Relaxed structures: Fd-3m HfMo2(111) on P63/mmc Ti(0001)

1 cell of HfMo2(111) on 3 of Ti(0001), with [1-10] along [1-100]; the film is strained by −4.8% and −4.8% in the plane and +4.3% along its normal. The learned potential PET-MAD placed the film on the substrate, for up to three pairs of terminations. DFT then relaxed up to 6 Å on each side of the interface, with the rest of the substrate held and the rest of the film rigid, and the same atoms of each slab alone.

The interface (6 Hf, 12 Mo and 15 Ti atoms), relaxed in r2SCAN+rVV10:
33
Lattice="0 5.0749 0 -4.395 -2.5375 0 0 0 38.4" pbc="T T F"
Ti -2.939 -1.69 7.674
Ti -1.474 0.847 7.674
Ti -0.009 3.385 7.674
Ti -2.93 1.691 9.845
Ti 0 1.691 9.845
Ti -1.465 4.228 9.845
Ti -2.93 -1.692 12.204
Ti -1.465 0.846 12.204
Ti 0 3.383 12.204
Ti -1.415 -0.763 14.49
Ti -2.882 1.605 14.489
Ti -0.098 1.694 14.485
Ti -2.93 3.381 16.576
Ti -0.004 3.373 16.666
Ti -1.466 0.837 17.398
Mo -3.664 -0.423 19.028
Mo -3.665 2.102 19.029
Mo -1.455 3.375 19.027
Hf -1.462 0.844 20.715
Mo -2.928 3.38 21.312
Hf 0 3.376 21.865
Mo -4.393 -1.695 23.582
Mo -2.195 -0.425 23.578
Mo -2.197 2.111 23.581
Hf -4.39 0.85 25.3
Mo -1.46 0.85 25.847
Hf -2.924 -1.685 26.401
Mo -2.923 0.851 28.101
Mo -0.723 2.12 28.096
Mo -0.722 4.654 28.096
Hf -2.915 3.391 29.777
Mo -4.377 0.849 30.36
Hf -1.451 0.855 30.809

The strained slab of Fd-3m HfMo2(111) alone (6 Hf and 12 Mo atoms), relaxed in r2SCAN+rVV10:
18
Lattice="0 5.0749 0 -4.395 -2.5375 0 0 0 25.6" pbc="T T F"
Mo -3.515 -0.294 6.887
Mo -3.816 2.155 6.884
Mo -1.444 3.162 6.906
Hf -1.456 0.833 8.541
Mo -2.927 3.372 9.141
Hf 0 3.373 9.651
Mo -4.394 -1.699 11.383
Mo -2.194 -0.427 11.383
Mo -2.19 2.104 11.388
Hf -4.392 0.843 13.114
Mo -1.463 0.844 13.661
Hf -2.926 3.384 14.215
Mo -2.925 0.845 15.915
Mo -0.726 2.114 15.91
Mo -0.724 4.648 15.91
Hf -2.917 3.385 17.591
Mo -4.38 0.842 18.174
Hf -1.453 0.849 18.623

The interface (6 Hf, 12 Mo and 15 Ti atoms), relaxed in r2SCAN+rVV10:
33
Lattice="0 5.0749 0 -4.395 -2.5375 0 0 0 35.84" pbc="T T F"
Ti -2.939 -1.69 6.577
Ti -1.474 0.847 6.577
Ti -0.009 3.385 6.577
Ti -2.93 1.691 8.748
Ti 0 1.691 8.748
Ti -1.465 4.228 8.748
Ti -2.93 -1.692 11.108
Ti -1.465 0.846 11.108
Ti 0 3.383 11.108
Ti -4.381 -0.847 13.335
Ti -2.921 1.696 13.317
Ti -1.455 4.225 13.593
Ti -4.146 0.726 15.674
Ti -1.47 1.104 15.673
Ti -3.135 3.233 15.681
Hf -1.441 4.219 17.771
Mo -2.91 1.685 17.995
Hf -4.373 -0.855 18.744
Mo -2.177 0.42 20.412
Mo -4.364 1.681 20.41
Mo -2.177 2.944 20.414
Hf -4.367 -0.852 22.116
Mo -1.437 4.216 22.704
Hf -2.906 1.674 23.297
Mo -2.906 -0.867 24.97
Mo -0.712 0.408 24.97
Mo -0.705 2.944 24.97
Hf -2.905 1.677 26.667
Mo -4.372 -0.86 27.21
Hf -1.442 4.215 27.761
Mo -3.408 0.322 29.412
Mo -1.476 1.921 29.419
Mo -3.834 2.791 29.415

The strained slab of Fd-3m HfMo2(111) alone (6 Hf and 12 Mo atoms), relaxed in r2SCAN+rVV10:
18
Lattice="0 5.0749 0 -4.395 -2.5375 0 0 0 25.6" pbc="T T F"
Hf -1.411 4.245 6.923
Mo -2.881 1.702 7.302
Hf -4.355 -0.851 7.997
Mo -2.153 0.424 9.63
Mo -4.354 1.695 9.63
Mo -2.153 2.964 9.627
Hf -4.349 -0.837 11.324
Mo -1.422 4.234 11.916
Hf -2.889 1.697 12.504
Mo -2.888 -0.844 14.177
Mo -0.694 0.43 14.176
Mo -0.687 2.967 14.176
Hf -2.888 1.699 15.873
Mo -4.354 -0.838 16.417
Hf -1.424 4.238 16.968
Mo -3.39 0.345 18.618
Mo -1.458 1.944 18.625
Mo -3.817 2.814 18.622
